Relaxed structures from a DFT study of BNB adsorbed on Mo(110)

They can include metastable forms and reference structures, such as a clean host or a free molecule. Learned potentials proposed many of the starting structures, and made any amorphous part.

A slab (B2Mo64N), relaxed in rev-vdW-DF2 with the first 32 atoms held:
67
Lattice="10.9074 0 0 -3.6358 10.2836 0 0 0 22.5" pbc="T T F"
Mo 0 0 6
Mo 2.727 0 6
Mo 5.454 0 6
Mo 8.181 0 6
Mo -0.909 2.571 6
Mo 1.818 2.571 6
Mo 4.545 2.571 6
Mo 7.272 2.571 6
Mo -1.818 5.142 6
Mo 0.909 5.142 6
Mo 3.636 5.142 6
Mo 6.363 5.142 6
Mo -2.727 7.713 6
Mo 0 7.713 6
Mo 2.727 7.713 6
Mo 5.454 7.713 6
Mo 0.909 1.285 8.226
Mo 3.636 1.285 8.226
Mo 6.363 1.285 8.226
Mo 9.089 1.285 8.226
Mo 0 3.856 8.226
Mo 2.727 3.856 8.226
Mo 5.454 3.856 8.226
Mo 8.181 3.856 8.226
Mo -0.909 6.427 8.226
Mo 1.818 6.427 8.226
Mo 4.545 6.427 8.226
Mo 7.272 6.427 8.226
Mo -1.818 8.998 8.226
Mo 0.909 8.998 8.226
Mo 3.636 8.998 8.226
Mo 6.363 8.998 8.226
Mo -0.867 2.605 10.41
Mo -0.042 7.678 10.41
Mo 0.001 0.001 10.468
Mo 5.463 -0.001 10.473
Mo 8.171 0.001 10.473
Mo 1.843 2.561 10.469
Mo 4.561 2.555 10.48
Mo 7.299 2.584 10.451
Mo 0.919 5.142 10.462
Mo 3.64 5.141 10.465
Mo 6.359 5.143 10.465
Mo 9.079 5.141 10.462
Mo 2.699 7.7 10.451
Mo 5.437 7.729 10.48
Mo 8.156 7.723 10.469
Mo -0.91 10.283 10.468
Mo 0.963 1.277 12.617
Mo 9.174 1.349 12.588
Mo 2.748 3.85 12.601
Mo 5.467 3.827 12.606
Mo 0.001 3.863 12.576
Mo 8.179 3.865 12.608
Mo -0.91 6.421 12.577
Mo 1.819 6.419 12.608
Mo 7.251 6.434 12.601
Mo 4.531 6.458 12.606
Mo 0.824 8.934 12.587
Mo -1.872 9.007 12.617
Mo 3.629 1.262 12.681
Mo 6.34 1.328 12.673
Mo 3.657 8.957 12.674
Mo 6.37 9.022 12.681
B 8.098 0.345 14.116
B 1.896 9.944 14.117
N 6.816 0.001 14.499

A slab (B2Mo64N), relaxed in rev-vdW-DF2 with the first 32 atoms held:
67
Lattice="10.9074 0 0 -3.6358 10.2836 0 0 0 22.5" pbc="T T F"
Mo 0 0 6
Mo 2.727 0 6
Mo 5.454 0 6
Mo 8.181 0 6
Mo -0.909 2.571 6
Mo 1.818 2.571 6
Mo 4.545 2.571 6
Mo 7.272 2.571 6
Mo -1.818 5.142 6
Mo 0.909 5.142 6
Mo 3.636 5.142 6
Mo 6.363 5.142 6
Mo -2.727 7.713 6
Mo 0 7.713 6
Mo 2.727 7.713 6
Mo 5.454 7.713 6
Mo 0.909 1.285 8.226
Mo 3.636 1.285 8.226
Mo 6.363 1.285 8.226
Mo 9.089 1.285 8.226
Mo 0 3.856 8.226
Mo 2.727 3.856 8.226
Mo 5.454 3.856 8.226
Mo 8.181 3.856 8.226
Mo -0.909 6.427 8.226
Mo 1.818 6.427 8.226
Mo 4.545 6.427 8.226
Mo 7.272 6.427 8.226
Mo -1.818 8.998 8.226
Mo 0.909 8.998 8.226
Mo 3.636 8.998 8.226
Mo 6.363 8.998 8.226
Mo 2.758 0.043 10.406
Mo 4.563 2.596 10.439
Mo 6.345 5.117 10.438
Mo -0.003 7.715 10.449
Mo 8.15 7.669 10.404
Mo -3.634 10.282 10.448
Mo 5.452 0.01 10.49
Mo -0.9 2.566 10.471
Mo 1.828 2.572 10.49
Mo 7.275 2.569 10.471
Mo 0.901 5.146 10.471
Mo 3.634 5.143 10.471
Mo 9.08 5.141 10.49
Mo 2.72 7.719 10.47
Mo 5.456 7.702 10.491
Mo 4.552 10.276 10.47
Mo -1.822 9.001 12.404
Mo 9.146 1.246 12.594
Mo 6.343 1.292 12.606
Mo 2.741 3.838 12.607
Mo 0.003 3.855 12.612
Mo 5.454 3.856 12.612
Mo 8.166 3.873 12.606
Mo 4.567 6.42 12.607
Mo 1.765 6.465 12.595
Mo 3.638 8.997 12.612
Mo 3.596 1.227 12.713
Mo 0.913 1.315 12.658
Mo -0.913 6.396 12.657
Mo 7.313 6.483 12.714
Mo 0.937 9.011 12.657
Mo 6.337 8.983 12.658
B -2.579 7.882 14.158
B -1.023 10.09 14.159
N -1.796 8.983 14.545
